Relaxed crystal structures

Ca2Ni3Si5 (Ibam), relaxed in r2SCAN:
{"group": "Ibam", "cell": {"a": 9.718, "b": 11.171, "c": 5.579}, "sites": [["Ca", "8j", 0.2382, 0.3688, 0], ["Ni", "4a", 0, 0, 0.25], ["Ni", "8j", 0.1151, 0.6324, 0], ["Si", "4b", 0.5, 0, 0.25], ["Si", "8g", 0, 0.2367, 0.25], ["Si", "8j", 0.1486, 0.1068, 0]]}

Dy2Ni3Ga5 (Ibam), relaxed in r2SCAN:
{"group": "Ibam", "cell": {"a": 9.746, "b": 12.164, "c": 5.474}, "sites": [["Dy", "8j", 0.2238, 0.3586, 0], ["Ni", "4a", 0, 0, 0.25], ["Ni", "8j", 0.0935, 0.6436, 0], ["Ga", "4b", 0.5, 0, 0.25], ["Ga", "8g", 0, 0.2109, 0.25], ["Ga", "8j", 0.1709, 0.0914, 0]]}

Pr2Pd3Ge5 (Ibam), relaxed in r2SCAN:
{"group": "Ibam", "cell": {"a": 10.199, "b": 12.123, "c": 6.225}, "sites": [["Pr", "8j", 0.2331, 0.3706, 0], ["Pd", "4a", 0, 0, 0.25], ["Pd", "8j", 0.1084, 0.6394, 0], ["Ge", "4b", 0.5, 0, 0.25], ["Ge", "8g", 0, 0.2258, 0.25], ["Ge", "8j", 0.154, 0.1072, 0]]}

Ba2Pt3Ge5 (Ibam), relaxed in r2SCAN:
{"group": "Ibam", "cell": {"a": 10.412, "b": 12.726, "c": 6.393}, "sites": [["Ba", "8j", 0.2424, 0.3713, 0], ["Pt", "4a", 0, 0, 0.25], ["Pt", "8j", 0.113, 0.629, 0], ["Ge", "4b", 0.5, 0, 0.25], ["Ge", "8g", 0, 0.2466, 0.25], ["Ge", "8j", 0.1364, 0.1129, 0]]}
